Relaxed surfaces of TiAl3 (Pm-3m)

Miller indices refer to the conventional cell with roughly a = 4.0 Å. A slab's termination, or an adsorbate's site, needn't be the most stable one. Unless it was free, the lattice is the bulk crystal's, which may come from another functional.

A (111) slab (21 Al and 7 Ti atoms), relaxed in r2SCAN:
28
Lattice="5.5948 0 0 2.7974 4.8452 0 0 0 28.4043" pbc="T T F"
Al 4.202 2.426 7.169
Al 6.987 2.426 7.169
Al 5.595 4.838 7.169
Ti 0 0 7.487
Al 1.416 0.818 9.592
Al 4.178 0.818 9.592
Al 2.797 3.21 9.592
Ti 5.595 3.23 9.69
Ti 2.797 1.615 11.907
Al 5.595 1.62 11.915
Al 4.2 4.035 11.915
Al 6.989 4.035 11.915
Ti 0 0 14.202
Al 2.797 0 14.202
Al 1.399 2.423 14.202
Al 4.196 2.423 14.202
Al 1.403 0.81 16.49
Al 4.192 0.81 16.49
Al 2.797 3.225 16.49
Ti 5.595 3.23 16.497
Ti 2.797 1.615 18.714
Al 5.595 1.635 18.813
Al 4.214 4.028 18.813
Al 6.976 4.028 18.813
Ti 0 0 20.917
Al 2.797 0.007 21.235
Al 1.405 2.419 21.235
Al 4.19 2.419 21.235

A (211) slab (42 Al and 14 Ti atoms), relaxed in r2SCAN:
56
Lattice="5.5948 0 0 0 13.7043 0 0 0 26.0055" pbc="T T F"
Al 1.405 0.137 7.328
Al 4.19 0.137 7.328
Al 2.797 2.357 8.01
Al 2.797 9.183 8.12
Ti 0 2.278 8.335
Ti 0 9.162 8.347
Al 1.404 4.608 8.785
Al 4.191 4.608 8.785
Al 1.389 11.438 8.831
Al 4.206 11.438 8.831
Al 0 6.81 9.637
Ti 2.797 6.845 9.799
Al 0 13.674 9.758
Ti 2.797 13.681 9.839
Al 1.42 2.315 10.577
Al 4.174 2.315 10.577
Al 1.409 9.135 10.573
Al 4.186 9.135 10.573
Al 2.797 4.574 11.329
Al 2.797 11.408 11.346
Ti 0 4.572 11.407
Ti 0 11.409 11.415
Al 1.397 6.844 12.174
Al 4.198 6.844 12.174
Al 1.404 13.693 12.211
Al 4.19 13.693 12.211
Al 0 2.284 13.003
Ti 2.797 2.284 13.003
Al 0 9.136 13.003
Ti 2.797 9.136 13.003
Al 1.404 4.579 13.794
Al 4.19 4.579 13.794
Al 1.397 11.429 13.832
Al 4.198 11.429 13.832
Ti 0 6.864 14.591
Ti 0 13.701 14.599
Al 2.797 6.864 14.659
Al 2.797 13.698 14.676
Al 1.42 2.254 15.428
Al 4.174 2.254 15.428
Al 1.409 9.138 15.433
Al 4.186 9.138 15.433
Al 0 4.598 16.247
Ti 2.797 4.592 16.166
Ti 2.797 11.427 16.207
Al 0 11.462 16.369
Al 1.389 6.835 17.175
Al 4.206 6.835 17.175
Al 1.404 13.664 17.22
Al 4.191 13.664 17.22
Ti 0 2.29 17.671
Ti 0 9.11 17.658
Al 2.797 9.09 17.886
Al 2.797 2.211 17.995
Al 1.405 4.431 18.677
Al 4.19 4.431 18.677

A (311) slab (27 Al and 9 Ti atoms), relaxed in r2SCAN with the first 16 atoms held:
36
Lattice="5.5948 0 0 2.7974 9.2779 0 0 0 25.4353" pbc="T T F"
Al 1.399 1.265 10.928
Al 4.196 1.265 10.928
Ti 2.797 5.904 10.928
Al 5.595 5.904 10.928
Al 2.797 3.374 12.121
Ti 5.595 3.374 12.121
Al 4.196 8.013 12.121
Al 6.993 8.013 12.121
Ti 2.797 0.843 13.314
Al 5.595 0.843 13.314
Al 4.196 5.482 13.314
Al 6.993 5.482 13.314
Al 1.399 2.952 14.507
Al 4.196 2.952 14.507
Ti 2.797 7.591 14.507
Al 5.595 7.591 14.507
Al 4.201 8.956 7.331
Al 6.989 8.956 7.331
Al 2.797 1.761 8.418
Al 4.201 6.379 8.506
Al 6.988 6.379 8.506
Ti 5.595 1.62 8.694
Al 1.387 3.824 9.597
Al 4.208 3.824 9.597
Al 2.797 8.401 9.709
Ti 5.595 8.446 9.809
Al 1.416 0.395 15.68
Al 4.179 0.395 15.68
Ti 5.595 5.082 15.654
Al 2.797 5.056 15.856
Ti 2.797 2.451 16.751
Al 5.595 2.577 16.954
Al 4.206 7.114 17.038
Al 6.983 7.114 17.038
Ti 5.595 0.014 17.862
Al 5.595 9.256 18.102

A (211) slab (21 Al and 7 Ti atoms), relaxed in r2SCAN with the first 12 atoms held:
28
Lattice="5.5948 0 0 0 6.8522 0 0 0 25.198" pbc="T T F"
Al 1.399 2.284 10.58
Al 4.196 2.284 10.58
Ti 0 4.568 11.388
Al 2.797 4.568 11.388
Al 1.399 0 12.195
Al 4.196 0 12.195
Al 0 2.284 13.003
Ti 2.797 2.284 13.003
Al 1.399 4.568 13.81
Al 4.196 4.568 13.81
Ti 0 0 14.618
Al 2.797 0 14.618
Al 1.409 0.128 7.298
Al 4.186 0.128 7.298
Al 2.797 2.349 8.021
Ti 0 2.256 8.315
Al 1.392 4.579 8.828
Al 4.203 4.579 8.828
Al 0 6.81 9.736
Ti 2.797 6.817 9.821
Al 1.423 2.266 15.431
Al 4.172 2.266 15.431
Ti 2.797 4.574 16.177
Al 0 4.604 16.348
Al 1.408 6.812 17.187
Al 4.186 6.812 17.187
Ti 0 2.239 17.645
Al 2.797 2.238 17.891

A (311) slab (27 Al and 9 Ti atoms), relaxed in r2SCAN:
36
Lattice="5.5948 0 0 2.7974 9.2779 0 0 0 24.2425" pbc="T T F"
Al 2.797 0.042 7.325
Al 4.203 4.704 7.286
Al 6.986 4.704 7.286
Ti 2.797 9.257 7.544
Al 1.387 2.141 8.413
Al 4.208 2.141 8.413
Al 2.797 6.721 8.414
Ti 5.595 6.76 8.607
Al 5.595 4.201 9.68
Al 4.208 8.857 9.736
Al 6.982 8.857 9.736
Ti 2.797 4.194 9.768
Al 2.797 1.69 10.882
Al 4.195 6.322 10.922
Al 6.995 6.322 10.922
Ti 5.595 1.678 10.953
Al 1.399 3.795 12.121
Al 4.196 3.795 12.121
Al 2.797 8.434 12.121
Ti 5.595 8.434 12.121
Al 1.397 1.269 13.321
Al 4.198 1.269 13.321
Ti 2.797 5.913 13.289
Al 5.595 5.901 13.361
Ti 5.595 3.397 14.474
Al 4.208 8.012 14.507
Al 6.982 8.012 14.507
Al 2.797 3.39 14.563
Ti 2.797 0.831 15.636
Al 5.595 0.87 15.829
Al 4.184 5.45 15.829
Al 7.006 5.45 15.829
Ti 2.797 7.612 16.698
Al 5.595 7.549 16.917
Al 1.406 2.887 16.957
Al 4.189 2.887 16.957
